Relaxed point defects in MgAl6O10 (Cm)

Each is one defect in a periodic cell, named by the atoms that it adds and removes. Nearby atoms may have rearranged, and its site needn't be the most stable one. Unless it was free, the lattice is the bulk crystal's, which may come from another functional.

One interstitial Cu atom (Al72CuMg12O120, charge -1), relaxed in r2SCAN:
205
Lattice="9.7719 0 0.0044 4.886 8.5015 0.0022 -3.3995 0 22.871" pbc="T T T"
Mg 4.905 2.833 0.005
Mg 9.793 5.666 0.008
Mg 4.905 8.499 0.005
O 1.816 0 0.703
O 4.013 1.269 0.703
O 8.899 1.562 0.706
O 6.701 2.832 0.705
O 8.896 4.105 0.706
O 4.011 4.396 0.706
O 11.589 5.666 0.709
O 4.011 6.937 0.705
O 8.896 7.228 0.706
O 1.653 2.836 0.803
O 6.536 5.667 0.804
O 11.425 8.498 0.807
Al 2.464 1.418 1.769
Al 7.35 1.415 1.771
Al 9.792 2.835 1.773
Al 7.347 4.249 1.771
Al 2.465 4.254 1.774
Al 4.902 5.667 1.774
Al 7.347 7.084 1.772
Al 12.237 7.08 1.778
Al 9.792 8.498 1.773
O 3.274 0 2.771
O 8.16 2.833 2.773
O 3.275 5.667 2.785
O 5.81 1.255 2.904
O 0.924 1.579 2.902
O 3.103 2.835 2.901
O 10.693 4.099 2.905
O 5.804 4.403 2.901
O 7.981 5.667 2.905
O 5.803 6.932 2.901
O 10.693 7.235 2.905
O 12.875 8.5 2.904
Mg 0.025 0.007 3.514
Mg 4.911 2.827 3.516
Mg 9.786 5.667 3.521
Al 1.65 2.843 4.095
Al 6.52 5.668 4.092
Al 11.423 8.492 4.098
Mg 3.263 0.007 4.685
Mg 8.149 2.829 4.687
Mg 3.268 5.669 4.719
O 7.257 1.246 5.366
O 2.371 1.589 5.364
O 9.962 2.859 5.364
O 2.37 4.092 5.366
O 7.236 4.401 5.363
O 5.08 5.668 5.361
O 7.236 6.937 5.363
O 12.142 7.245 5.37
O 9.963 8.479 5.364
O 0.047 0.047 5.466
O 4.932 2.791 5.467
O 9.733 5.668 5.478
Al 8.171 0 6.448
Al 5.717 1.386 6.425
Al 0.831 1.452 6.423
Al 3.286 2.836 6.445
Al 5.692 4.241 6.43
Al 10.604 4.266 6.43
Al 8.115 5.669 6.417
Al 5.691 7.096 6.429
Al 10.604 7.072 6.43
O 9.016 1.387 7.511
O 4.13 1.45 7.51
O 1.632 2.85 7.518
O 4.233 3.982 7.514
O 6.521 5.67 7.501
O 11.12 5.668 7.515
O 4.234 7.356 7.514
O 11.403 8.489 7.522
O 1.59 0.049 7.554
O 6.476 2.788 7.556
O 8.956 4.333 7.557
O 8.958 7.006 7.558
Al 3.28 0.018 8.209
Al 8.166 2.819 8.21
Cu 3.292 5.671 8.213
Al 9.759 5.668 8.731
Al 4.982 2.834 8.806
Al 4.984 8.5 8.807
Al 1.609 2.843 9.347
Al 6.4 5.667 9.315
Al 11.382 8.492 9.352
O 0.65 1.43 9.816
O 5.535 1.402 9.816
O 5.544 4.236 9.85
O 5.543 7.097 9.848
O 3.35 2.836 9.914
O 8.26 2.847 9.948
O 10.506 4.375 9.931
O 8.193 5.667 9.894
O 10.505 6.96 9.934
O 8.259 8.486 9.948
O 13.122 8.499 9.918
O 3.237 5.666 10.254
Al 4.037 1.423 11.028
Al 8.924 1.409 11.029
Al 4.143 4.234 11.047
Al 8.804 4.214 11.019
Al 4.141 7.101 11.046
Al 8.805 7.12 11.02
Al 11.376 5.666 11.053
O -0.155 2.839 12.132
O 4.679 2.852 12.135
O 9.738 5.668 12.05
O 4.678 8.481 12.137
O 9.617 8.495 12.138
O 2.526 1.405 12.198
O 7.412 1.428 12.197
O 2.399 4.345 12.189
O 7.434 4.266 12.229
O 4.768 5.667 12.216
O 2.4 6.986 12.191
O 7.433 7.068 12.227
Al 6.473 0.037 12.708
Al 1.585 2.795 12.707
Al 6.508 5.667 12.748
Al 3.084 0.008 13.239
Al 7.97 2.823 13.242
Al 3.171 5.665 13.333
Al -0.119 0.011 13.889
Al 4.767 2.817 13.89
Al 9.663 5.664 13.901
O 6.526 2.834 14.447
O 6.526 8.496 14.447
O 3.915 1.28 14.47
O -0.971 1.548 14.467
O 1.542 2.829 14.529
O 8.805 4.128 14.466
O 3.913 4.364 14.473
O 1.656 5.665 14.464
O 3.913 6.965 14.474
O 8.805 7.201 14.464
O 11.314 8.5 14.532
O 6.42 5.665 14.558
Al -0.067 2.832 15.645
Al 9.705 8.498 15.648
Al 2.336 1.44 15.659
Al 7.221 1.388 15.661
Al 2.33 4.213 15.674
Al 7.223 4.277 15.667
Al 4.832 5.665 15.689
Al 2.329 7.117 15.675
Al 7.223 7.053 15.667
O -1.72 0.002 16.503
O 0.719 1.415 16.5
O 5.605 1.413 16.502
O 3.167 2.827 16.506
O 0.716 4.246 16.507
O 5.607 4.24 16.517
O 8.053 5.665 16.512
O 5.607 7.09 16.517
O 10.487 7.084 16.511
O 8.039 2.833 16.613
O 3.158 5.665 16.618
O 8.039 8.496 16.613
Al -0.093 0.005 17.178
Al 4.794 2.823 17.18
Al 9.68 5.665 17.181
Al 8.034 2.832 18.476
Al 3.148 5.665 18.482
Al 8.034 8.498 18.476
O -0.107 -0.001 18.947
O 4.779 2.83 18.949
O 2.33 1.419 19.044
O 7.216 1.41 19.046
O -0.101 2.831 19.047
O 2.33 4.241 19.044
O 7.217 4.254 19.048
O 4.786 5.665 19.049
O 9.666 5.665 18.951
O 2.33 7.089 19.045
O 7.216 7.077 19.048
O 9.671 8.499 19.051
Al 0.719 1.44 19.978
Al 5.605 1.389 19.979
Al 3.117 2.83 19.973
Al 0.718 4.223 19.977
Al 5.606 4.273 19.98
Al 8.003 5.666 19.976
Al 5.606 7.057 19.98
Al 10.49 7.108 19.981
Al 3.117 8.5 19.974
O 1.517 2.832 20.968
O 6.403 5.665 20.97
O 11.288 8.499 20.972
O -0.828 1.241 21.121
O 4.058 1.588 21.123
O 6.204 2.832 21.125
O 4.058 4.074 21.122
O 8.944 4.423 21.125
O 1.319 5.666 21.123
O 8.945 6.908 21.125
O 4.057 7.256 21.122
O 6.204 8.499 21.125
Mg 8.033 2.833 21.701
Mg 3.148 5.666 21.699
Mg 8.034 8.499 21.7
Al 4.769 2.832 22.308
Al 9.656 5.666 22.31
Al 4.769 8.5 22.307

One interstitial Cu atom (Al72CuMg12O120, atomic moments summing to 0.5 μB), loosely relaxed in r2SCAN:
205
Lattice="9.7719 0 0.0044 4.886 8.5015 0.0022 -3.3995 0 22.871" pbc="T T T"
Mg 9.794 5.667 0.003
Mg 4.906 8.5 0
O 1.815 0.001 0.705
O 4.014 1.271 0.705
O 8.9 1.562 0.708
O 6.701 2.831 0.707
O 8.898 4.106 0.708
O 4.012 4.395 0.706
O 11.588 5.667 0.711
O 4.013 6.938 0.706
O 8.898 7.227 0.708
O 1.654 2.836 0.81
O 6.537 5.667 0.812
O 11.426 8.498 0.814
Al 2.467 1.417 1.768
Al 7.352 1.416 1.77
Al 9.792 2.835 1.772
Al 7.349 4.247 1.769
Al 2.467 4.255 1.772
Al 4.901 5.667 1.772
Al 7.349 7.087 1.77
Al 12.239 7.078 1.776
Al 9.792 8.499 1.771
O 3.276 0 2.773
O 8.161 2.833 2.775
O 3.276 5.667 2.787
O 5.812 1.254 2.912
O 0.926 1.579 2.91
O 3.105 2.835 2.909
O 10.695 4.099 2.913
O 5.806 4.405 2.908
O 7.98 5.667 2.913
O 5.806 6.93 2.909
O 10.695 7.236 2.913
O 12.877 8.499 2.912
Mg 0.028 0.006 3.509
Mg 4.914 2.828 3.511
Mg 9.787 5.667 3.515
Al 1.653 2.843 4.091
Al 6.521 5.667 4.09
Al 11.426 8.492 4.095
Mg 3.266 0.007 4.678
Mg 8.152 2.827 4.681
Mg 3.271 5.668 4.711
O 7.261 1.246 5.378
O 2.375 1.588 5.377
O 9.964 2.86 5.378
O 2.374 4.093 5.377
O 7.241 4.398 5.375
O 5.081 5.667 5.373
O 7.241 6.938 5.375
O 12.146 7.244 5.381
O 9.965 8.477 5.377
O 0.051 0.046 5.472
O 4.937 2.789 5.474
O 9.738 5.668 5.485
Al 5.721 1.384 6.426
Al 0.835 1.451 6.424
Al 3.291 2.837 6.444
Al 5.695 4.241 6.429
Al 10.608 4.267 6.43
Al 8.118 5.668 6.416
Al 5.694 7.094 6.429
Al 10.609 7.069 6.43
Al 13.062 8.5 6.449
O 9.021 1.384 7.524
O 4.135 1.452 7.522
O 1.635 2.851 7.53
O 4.238 3.98 7.522
O 6.527 5.669 7.513
O 11.125 5.668 7.525
O 4.238 7.356 7.521
O 11.407 8.486 7.535
O 1.596 0.049 7.566
O 6.481 2.786 7.568
O 8.96 4.333 7.568
O 8.961 7.004 7.569
Al 3.286 0.017 8.205
Al 8.172 2.819 8.207
Cu 3.3 5.669 8.211
Al 9.759 5.668 8.729
Al 0.1 0.001 8.805
Al 4.985 2.833 8.807
Al 1.606 2.843 9.347
Al 6.4 5.667 9.318
Al 11.379 8.492 9.353
O 0.652 1.431 9.823
O 5.537 1.402 9.823
O 3.343 2.836 9.917
O 8.263 2.848 9.944
O 5.544 4.237 9.854
O 10.508 4.375 9.935
O 8.196 5.667 9.897
O 10.507 6.959 9.937
O 5.543 7.097 9.853
O 8.262 8.485 9.945
O 13.116 8.498 9.921
O 3.235 5.666 10.251
Al 4.037 1.423 11.03
Al 8.923 1.409 11.033
Al 4.141 4.233 11.049
Al 8.805 4.212 11.02
Al 4.14 7.1 11.049
Al 8.805 7.121 11.02
Al 11.376 5.667 11.056
O -0.148 2.84 12.127
O 4.673 2.852 12.14
O 9.74 5.667 12.052
O 4.672 8.48 12.14
O 9.623 8.493 12.132
O 2.522 1.404 12.189
O 7.408 1.427 12.189
O 2.396 4.341 12.182
O 7.431 4.267 12.22
O 4.768 5.666 12.212
O 2.395 6.99 12.184
O 7.431 7.066 12.219
Al 6.474 0.038 12.716
Al 1.588 2.793 12.714
Al 6.508 5.667 12.75
Al 3.079 0.007 13.24
Al 7.965 2.823 13.241
Al 3.167 5.665 13.334
Al -0.126 0.011 13.898
Al 4.761 2.818 13.9
Al 9.658 5.665 13.909
O 6.52 2.835 14.434
O 1.647 5.665 14.448
O 8.802 7.201 14.45
O 6.519 8.496 14.435
O 3.911 1.279 14.458
O -0.974 1.551 14.456
O 1.539 2.83 14.522
O 8.803 4.129 14.451
O 3.907 4.365 14.463
O 3.908 6.965 14.464
O 11.31 8.501 14.526
O 6.416 5.665 14.552
Al -0.072 2.832 15.648
Al 2.332 1.439 15.662
Al 7.218 1.391 15.664
Al 2.328 4.215 15.678
Al 7.22 4.277 15.67
Al 4.826 5.665 15.693
Al 2.327 7.115 15.678
Al 7.219 7.054 15.67
Al 9.698 8.498 15.651
O -1.719 0.003 16.49
O 0.714 1.413 16.488
O 5.6 1.416 16.489
O 3.168 2.826 16.492
O 5.602 4.238 16.505
O 0.711 4.251 16.494
O 8.054 5.665 16.497
O 5.601 7.093 16.505
O 10.482 7.081 16.497
O 8.036 2.835 16.605
O 3.153 5.665 16.611
O 8.035 8.496 16.605
Al -0.095 0.006 17.182
Al 4.792 2.822 17.184
Al 9.677 5.666 17.185
Al 8.033 2.833 18.482
Al 3.147 5.665 18.489
Al 8.033 8.498 18.483
O -0.109 0 18.943
O 4.778 2.83 18.945
O 9.665 5.666 18.947
O 2.328 1.422 19.036
O 7.214 1.408 19.038
O -0.1 2.832 19.039
O 2.328 4.239 19.037
O 7.214 4.258 19.04
O 4.788 5.666 19.042
O 2.328 7.092 19.037
O 7.214 7.074 19.04
O 9.672 8.5 19.043
Al -1.769 0 19.971
Al 0.717 1.44 19.977
Al 5.603 1.39 19.979
Al 3.118 2.83 19.973
Al 0.717 4.224 19.976
Al 5.604 4.273 19.979
Al 8.003 5.666 19.976
Al 5.604 7.058 19.979
Al 10.489 7.108 19.981
O 1.516 2.832 20.961
O 6.402 5.666 20.965
O 11.288 8.5 20.966
O -0.829 1.243 21.119
O 4.057 1.587 21.122
O 6.206 2.832 21.123
O 4.056 4.076 21.12
O 8.943 4.422 21.123
O 1.32 5.666 21.12
O 8.943 6.91 21.123
O 4.056 7.255 21.121
O 6.206 8.5 21.123
Mg 8.033 2.833 21.705
Mg 3.147 5.666 21.705
Mg 8.033 8.499 21.705
Al 4.77 2.832 22.305
Al 9.656 5.666 22.308
Al 4.77 8.5 22.305
Mg 1.507 2.833 22.87

One interstitial Cu atom (Al72CuMg12O120, charge +2, atomic moments summing to 1 μB), loosely relaxed in r2SCAN:
205
Lattice="9.7719 0 0.0044 4.886 8.5015 0.0022 -3.3995 0 22.871" pbc="T T T"
O 4.005 1.268 0.725
O 8.89 1.551 0.728
O 6.686 2.826 0.727
O 8.89 4.102 0.728
O 4.003 4.385 0.724
O 11.572 5.66 0.73
O 4.004 6.936 0.725
O 8.89 7.218 0.728
O 6.687 8.494 0.727
O 1.643 2.826 0.835
O 6.529 5.66 0.836
O 11.415 8.494 0.84
Al 2.456 1.405 1.77
Al 7.342 1.414 1.774
Al 9.778 2.826 1.774
Al 2.456 4.247 1.771
Al 7.341 4.239 1.772
Al 4.892 5.66 1.771
Al 7.342 7.081 1.773
Al 12.228 7.073 1.776
Al 9.778 8.494 1.774
O 8.151 2.826 2.788
O 3.265 5.66 2.787
O 8.152 8.494 2.788
O 0.912 1.564 2.945
O 3.091 2.826 2.948
O 5.796 4.399 2.945
O 5.797 6.92 2.947
O 5.798 1.253 2.951
O 10.685 4.085 2.952
O 7.976 5.66 2.95
O 10.684 7.233 2.952
O 12.863 8.494 2.954
Mg 4.899 2.827 3.519
Mg 9.785 5.659 3.517
Mg 4.9 8.493 3.519
Al 1.636 2.823 4.087
Al 6.517 5.658 4.086
Al 11.408 8.494 4.093
Mg 8.138 2.82 4.67
Mg 3.255 5.658 4.67
Mg 8.141 8.494 4.67
O 7.242 1.254 5.425
O 2.357 1.558 5.418
O 9.941 2.822 5.418
O 2.359 4.09 5.419
O 7.24 4.39 5.413
O 5.057 5.658 5.417
O 7.243 6.926 5.417
O 12.131 7.226 5.426
O 9.942 8.492 5.422
O 4.895 2.828 5.549
O 9.785 5.658 5.55
O 4.896 8.487 5.549
Al 0.815 1.416 6.442
Al 5.7 1.398 6.447
Al 10.591 4.223 6.44
Al 5.701 4.254 6.446
Al 8.126 5.656 6.432
Al 5.702 7.061 6.447
Al 10.592 7.089 6.443
Al 3.248 2.824 6.453
Al 13.021 8.49 6.46
O 8.993 1.31 7.573
O 4.106 1.502 7.571
O 1.625 2.82 7.557
O 6.43 2.826 7.607
O 4.105 4.159 7.58
O 8.984 4.329 7.564
O 6.516 5.658 7.558
O 11.314 5.655 7.616
O 8.993 6.983 7.575
O 4.105 7.156 7.582
O 6.432 8.487 7.607
O 11.395 8.489 7.57
Al 3.279 0.001 8.226
Al 8.165 2.81 8.23
Al 3.282 5.657 8.236
Al 9.765 5.648 8.784
Al 4.96 2.821 8.865
Al 4.959 8.491 8.866
Al 6.451 0.02 9.392
Al 1.56 2.789 9.38
Al 6.433 5.658 9.38
O 0.628 1.391 9.847
O 5.496 4.253 9.844
O 10.391 4.25 9.817
O 10.422 7.032 9.847
O 5.498 7.063 9.847
O 5.513 1.418 9.852
O 3.31 2.839 9.912
O 8.189 5.658 9.893
O 13.084 8.477 9.921
O 8.209 2.814 9.956
O 3.249 5.66 10.022
O 8.229 8.49 9.954
Al 8.817 4.193 11.028
Al 8.819 7.117 11.04
Al 4.028 1.407 11.072
Al 8.913 1.411 11.074
Al 4.115 4.201 11.102
Cu 11.342 5.659 11.064
Al 4.118 7.131 11.112
O -0.169 0.014 12.141
O -0.13 2.848 12.112
O 4.697 2.819 12.144
O 9.663 5.657 12.06
O 9.645 8.474 12.121
O 2.518 1.396 12.179
O 7.403 1.43 12.184
O 2.506 4.273 12.184
O 7.405 4.257 12.192
O 4.756 5.662 12.15
O 2.537 7.08 12.21
O 7.406 7.066 12.196
Al 6.493 0.036 12.74
Al 1.6 2.789 12.73
Al 6.502 5.661 12.753
Al 7.939 2.831 13.253
Al 3.147 5.673 13.33
Al 7.94 8.496 13.255
Al -0.14 0.014 13.918
Al 4.744 2.814 13.922
Al 9.632 5.662 13.926
O 3.894 1.271 14.444
O -0.992 1.555 14.443
O 6.5 2.834 14.429
O 8.78 4.126 14.432
O 1.626 5.665 14.402
O 8.781 7.199 14.434
O 6.502 8.494 14.431
O 1.524 2.829 14.515
O 3.899 4.368 14.453
O 6.399 5.663 14.538
O 3.91 6.959 14.464
O 11.296 8.5 14.528
Al 2.317 1.435 15.673
Al 7.202 1.39 15.677
Al -0.09 2.83 15.651
Al 2.316 4.211 15.679
Al 7.199 4.275 15.679
Al 4.809 5.666 15.696
Al 2.316 7.117 15.686
Al 7.201 7.052 15.68
Al 9.683 8.497 15.656
O -1.727 0.003 16.483
O 0.694 1.408 16.478
O 5.579 1.418 16.482
O 3.159 2.824 16.479
O 5.581 4.235 16.498
O 0.692 4.258 16.47
O 8.045 5.662 16.483
O 5.586 7.092 16.502
O 10.464 7.07 16.479
O 8.02 2.835 16.598
O 3.13 5.662 16.597
O 8.022 8.492 16.598
Al -0.108 0.003 17.192
Al 4.776 2.823 17.194
Al 9.661 5.663 17.193
Al 8.017 2.829 18.49
Al 3.129 5.661 18.494
Al 8.018 8.494 18.491
O 2.312 1.419 19.033
O 7.198 1.402 19.036
O -0.114 2.827 19.035
O 4.761 2.826 18.952
O 2.311 4.232 19.032
O 7.198 4.254 19.037
O 4.771 5.661 19.038
O 9.649 5.661 18.951
O 2.311 7.089 19.032
O 7.199 7.068 19.037
O 4.762 8.497 18.952
O 9.659 8.494 19.041
Al 0.703 1.437 19.978
Al 5.589 1.383 19.981
Al 3.1 2.825 19.975
Al 0.703 4.216 19.978
Al 5.589 4.27 19.98
Al 7.985 5.661 19.978
Al 5.589 7.052 19.979
Al 10.475 7.105 19.983
Al 3.1 8.496 19.975
O 1.501 2.827 20.964
O 6.386 5.661 20.966
O 11.273 8.495 20.969
O -0.844 1.238 21.129
O 4.041 1.581 21.131
O 6.192 2.827 21.131
O 4.041 4.071 21.13
O 8.927 4.416 21.132
O 1.307 5.66 21.127
O 8.928 6.905 21.132
O 4.041 7.25 21.129
O 6.193 8.495 21.131
Mg 8.019 2.827 21.709
Mg 3.134 5.661 21.707
Mg 8.019 8.494 21.709
Al 4.756 2.826 22.303
Al 9.643 5.66 22.305
Al 4.757 8.494 22.303
Mg 1.496 2.827 22.866
Mg 6.382 5.66 22.868
Mg 1.496 8.494 22.866

One interstitial Na atom (Al72Mg12NaO120, charge -1), loosely relaxed in r2SCAN:
205
Lattice="9.7719 0 0.0044 4.886 8.5015 0.0022 -3.3995 0 22.871" pbc="T T T"
O 4.009 1.268 0.699
O 8.89 1.559 0.7
O 6.692 2.828 0.701
O 8.888 4.103 0.697
O 4.005 4.395 0.69
O 11.581 5.667 0.697
O 4.004 6.937 0.694
O 8.892 7.226 0.702
O 6.695 8.5 0.699
O 1.647 2.835 0.79
O 6.53 5.665 0.795
O 11.419 8.496 0.803
Al 2.46 1.417 1.759
Al 7.344 1.411 1.769
Al 9.784 2.834 1.761
Al 7.34 4.246 1.762
Al 2.458 4.253 1.756
Al 4.896 5.666 1.758
Al 7.342 7.084 1.763
Al 12.23 7.079 1.77
Al 9.788 8.495 1.771
O 8.153 2.831 2.771
O 3.27 5.665 2.767
O 8.154 8.5 2.772
O 5.807 1.245 2.905
O 0.917 1.582 2.888
O 3.098 2.837 2.889
O 10.687 4.102 2.892
O 5.794 4.403 2.892
O 7.971 5.665 2.897
O 5.795 6.929 2.892
O 10.691 7.23 2.908
O 12.869 8.493 2.907
Mg 0.022 0.01 3.503
Mg 4.909 2.82 3.501
Mg 9.776 5.666 3.517
Al 1.642 2.847 4.078
Al 6.509 5.666 4.081
Al 11.42 8.482 4.116
Mg 3.268 0.008 4.685
Mg 8.137 2.816 4.686
Mg 3.262 5.675 4.687
O 2.358 1.596 5.341
O 9.959 2.87 5.347
O 0.051 0.064 5.443
O 7.253 1.237 5.376
O 4.944 2.768 5.445
O 2.368 4.099 5.352
O 7.229 4.401 5.351
O 5.068 5.667 5.357
O 7.227 6.935 5.351
O 12.146 7.231 5.399
O 9.963 8.463 5.375
O 9.717 5.669 5.468
Al 0.821 1.456 6.411
Al 3.29 2.822 6.405
Al 5.689 4.222 6.406
Al 10.587 4.273 6.407
Al 8.106 5.669 6.405
Al 5.692 7.118 6.405
Al 8.156 0.012 6.494
Al 5.723 1.358 6.465
Al 10.605 7.082 6.48
O 1.615 0.065 7.544
O 4.092 1.444 7.46
O 9.027 1.423 7.485
O 6.467 2.803 7.549
O 1.624 2.864 7.504
O 4.223 3.965 7.464
O 11.072 5.637 7.509
O 6.509 5.663 7.494
O 8.922 6.988 7.544
O 4.287 7.4 7.491
O 8.922 4.317 7.553
O 11.4 8.483 7.559
Al 3.305 0.015 8.188
Al 8.145 2.798 8.201
Na 3.288 5.713 8.203
Al 9.718 5.628 8.718
Al 4.919 2.883 8.767
Al 5.028 8.491 8.81
Al 1.573 2.852 9.325
Al 6.41 5.651 9.309
O 5.378 1.498 9.741
O -1.392 0.017 9.839
Al 6.458 0.057 9.782
O 0.688 1.437 9.811
O 5.48 4.269 9.814
O 5.549 7.057 9.84
O 8.263 2.841 9.932
O 3.271 2.89 9.896
O 10.489 4.343 9.927
O 8.148 5.619 9.891
O 10.377 6.849 9.884
O 8.199 8.472 9.92
O 3.204 5.672 10.283
Al -0.823 1.401 11.025
Al 3.971 1.425 11.005
Al 4.098 4.24 11.047
Al 8.81 4.203 11.012
Al 4.115 7.099 11.046
Al 8.782 7.123 11.006
Al 11.357 5.706 11.073
O 4.64 2.845 12.121
O -0.118 2.877 12.117
O 9.727 5.668 12.066
O 4.69 8.462 12.14
O 4.553 0.003 12.162
O 2.448 1.423 12.169
O 7.523 1.517 12.243
O 2.383 4.319 12.191
O 7.444 4.277 12.218
O 4.783 5.624 12.212
O 7.377 7.044 12.195
Al 6.483 0.059 12.29
O 2.462 6.885 12.275
Al 1.574 2.812 12.727
Al 6.496 5.648 12.75
Al 3.018 0.009 13.199
Al 8.007 2.865 13.258
Al 3.184 5.624 13.34
Al -0.163 0.005 13.889
Al 4.766 2.792 13.873
Al 9.662 5.688 13.901
O 6.522 2.861 14.429
O 8.766 7.189 14.445
O 6.491 8.494 14.429
O 6.416 0.004 14.46
O 3.871 1.291 14.451
O -0.949 1.566 14.477
O 1.527 2.832 14.534
O 8.813 4.148 14.456
O 3.911 4.335 14.469
O 1.643 5.632 14.463
O 3.925 6.94 14.479
O 6.411 5.659 14.554
Al 7.199 1.371 15.589
Al 2.307 7.132 15.604
Al 9.71 8.5 15.566
Al 2.328 1.439 15.653
Al -0.074 2.826 15.661
Al 2.315 4.213 15.682
Al 7.207 4.276 15.668
Al 4.82 5.668 15.691
Al 7.215 7.053 15.656
O -1.728 0 16.462
O 0.717 1.412 16.507
O 5.591 1.415 16.456
O 3.154 2.826 16.506
O 0.701 4.244 16.515
O 5.593 4.242 16.516
O 8.042 5.663 16.504
O 5.603 7.089 16.514
O 10.472 7.084 16.466
O 8.024 2.832 16.593
O 3.144 5.665 16.6
O 8.033 8.495 16.586
Al -0.111 0.002 17.163
Al 4.787 2.813 17.163
Al 9.672 5.677 17.166
Al 8.027 8.498 18.448
Al 8.021 2.83 18.453
Al 3.136 5.668 18.459
O 4.771 2.826 18.935
O 9.658 5.67 18.937
O 4.764 8.499 18.937
O 2.323 1.415 19.032
O 7.206 1.41 19.035
O -0.116 2.83 19.033
O 2.322 4.244 19.032
O 7.208 4.252 19.035
O 4.772 5.665 19.037
O 2.32 7.089 19.032
O 7.208 7.079 19.033
O 9.66 8.499 19.037
Al 0.709 1.439 19.96
Al 5.595 1.387 19.965
Al 3.107 2.829 19.957
Al 0.708 4.222 19.959
Al 5.595 4.273 19.963
Al 7.993 5.667 19.959
Al 5.596 7.057 19.963
Al 10.481 7.109 19.966
Al 3.107 8.5 19.961
O 1.507 2.831 20.953
O 6.393 5.665 20.956
O 11.279 8.499 20.961
O -0.836 1.24 21.111
O 4.048 1.587 21.113
O 6.194 2.831 21.114
O 4.048 4.071 21.111
O 8.935 4.425 21.111
O 1.31 5.666 21.109
O 8.935 6.909 21.113
O 4.049 7.256 21.113
O 6.195 8.499 21.113
Mg 8.025 2.833 21.682
Mg 3.139 5.664 21.683
Mg 8.024 8.498 21.689
Al 4.76 2.829 22.297
Al 9.647 5.667 22.295
Al 4.763 8.499 22.297
Mg 1.499 2.83 22.86
Mg 6.385 5.665 22.864
Mg 1.5 8.499 22.863
